Relaxed surfaces of Sr3CsNb8O16 (Pm)

Miller indices refer to the conventional cell with roughly a = 5.1 Å, b = 5.9 Å, c = 13.0 Å, beta = 90.1°. A slab's termination, or an adsorbate's site, needn't be the most stable one. Unless it was free, the lattice is the bulk crystal's, which may come from another functional.

A (122) slab (5 Cs, 40 Nb, 80 O and 15 Sr atoms), relaxed in r2SCAN with the first 56 atoms held:
140
Lattice="11.8057 0 0 -2.9064 13.981 0 0 0 27.4736" pbc="T T F"
O 8.09 0.706 11.762
O 2.184 0.836 11.816
O 5.074 0.796 11.814
O 10.996 0.784 11.846
Sr 3.539 2.974 11.819
O 0.839 8.034 11.831
O 6.731 8.042 11.84
O 3.769 8.092 11.841
Sr 2.128 10.09 11.843
O 9.692 8.078 11.874
Nb 0.722 13.266 12.136
Nb 3.686 13.256 12.127
Nb 6.627 13.265 12.139
Nb -2.219 13.318 12.152
Nb 0.837 6.226 12.944
Nb 9.687 6.21 12.946
Nb 6.744 6.224 12.951
Nb 3.768 6.261 12.976
Cs 6.851 2.524 13.25
Sr 5.359 9.428 13.24
O -2.227 11.437 13.209
O 0.717 11.431 13.249
O 2.328 4.726 13.264
O 5.2 4.766 13.252
O 8.243 4.791 13.282
O 3.706 11.418 13.258
O 6.624 11.492 13.27
O -0.641 4.727 13.351
O 0.756 13.747 14.139
Sr 10.918 2.035 14.197
O 2.304 7.103 14.217
O 8.217 7.094 14.208
O -0.658 7.152 14.218
Sr 9.506 9.151 14.22
O -2.26 13.838 14.191
O 3.662 13.825 14.223
O 6.656 13.878 14.193
O 5.265 7.139 14.252
Nb -0.742 12.317 14.504
Nb 2.199 12.326 14.516
Nb 8.1 12.327 14.513
Nb 5.16 12.379 14.529
Nb 2.317 5.284 15.329
Nb 5.26 5.271 15.323
Nb 8.215 5.287 15.321
Nb -0.659 5.322 15.353
Cs 2.424 1.585 15.627
O 0.773 3.827 15.629
O 9.706 3.787 15.641
Sr 0.931 8.489 15.617
O -0.721 10.479 15.635
O 5.152 10.498 15.586
O 8.095 10.492 15.626
O 2.197 10.553 15.647
O 6.737 3.788 15.728
O 3.815 3.851 15.659
Cs 2.401 3.783 7.938
Nb 6.726 7.869 8.253
Nb 9.683 7.913 8.264
Nb 0.773 8.021 8.288
Nb 3.829 8.007 8.276
O 2.297 6.664 8.425
Sr 2.188 11.55 8.416
O 5.222 6.532 8.546
O 8.206 6.44 8.59
O -0.631 6.562 8.56
O 6.609 13.333 8.656
O 0.798 13.416 8.67
O 3.627 13.42 8.652
O -2.235 13.172 8.777
O -0.659 8.989 9.346
O 5.283 8.965 9.299
O 8.184 9.008 9.304
O 0.719 1.547 9.38
O 2.3 9.035 9.439
Sr 6.543 11.135 9.39
O 9.455 1.728 9.503
O 3.611 1.773 9.638
O 6.619 1.818 9.596
Sr 7.958 3.859 9.601
Nb 2.132 0.207 9.709
Nb 11.02 0.211 9.7
Nb 8.054 0.299 9.742
Nb 5.134 0.417 9.783
Nb -0.633 7.147 10.609
Nb 2.316 7.146 10.57
Nb 5.245 7.104 10.598
Nb 8.194 7.169 10.608
Sr -2.032 10.446 10.742
Cs -0.48 3.444 10.83
O 2.192 12.412 10.822
O 6.758 5.645 10.922
O 0.872 5.732 10.908
O 9.632 5.694 10.9
O -0.732 12.445 10.919
O 5.152 12.389 10.864
O 8.103 12.367 10.899
O 3.767 5.648 10.952
O 8.116 12.843 16.544
Sr 6.639 1.131 16.596
O 3.786 6.118 16.589
O 9.66 6.114 16.612
O 0.847 6.167 16.634
O 6.734 6.172 16.617
O -0.76 12.884 16.574
O 2.221 12.94 16.551
O 5.149 12.91 16.571
Sr 5.074 8.146 16.679
Nb -2.235 11.409 16.866
Nb 0.745 11.441 16.902
Nb 3.681 11.438 16.867
Nb 6.64 11.407 16.872
Nb 0.82 4.203 17.706
Nb 9.71 4.224 17.698
O 5.264 2.807 17.815
O 8.158 2.792 17.839
Nb 3.784 4.266 17.757
Nb 6.716 4.263 17.753
O 11.152 2.842 17.94
O 0.754 9.566 18.021
O 2.307 2.777 18.08
Sr 8.322 7.349 18.132
O 6.661 9.514 18.123
O 3.656 9.575 18.112
O 9.591 9.578 18.154
Sr 2.258 0.16 18.628
O 5.241 5.113 18.773
O 8.248 5.106 18.809
O -0.603 5.215 18.771
O 2.253 5.171 18.796
O 3.705 11.99 18.927
O 6.627 11.969 18.943
Sr 0.903 7.042 19.029
O -2.176 12.096 18.954
O 0.696 12.064 18.995
Nb -0.761 10.571 19.206
Nb 2.234 10.598 19.184
Nb 5.142 10.567 19.201
Nb 8.141 10.626 19.208
Cs 9.661 0.776 19.26
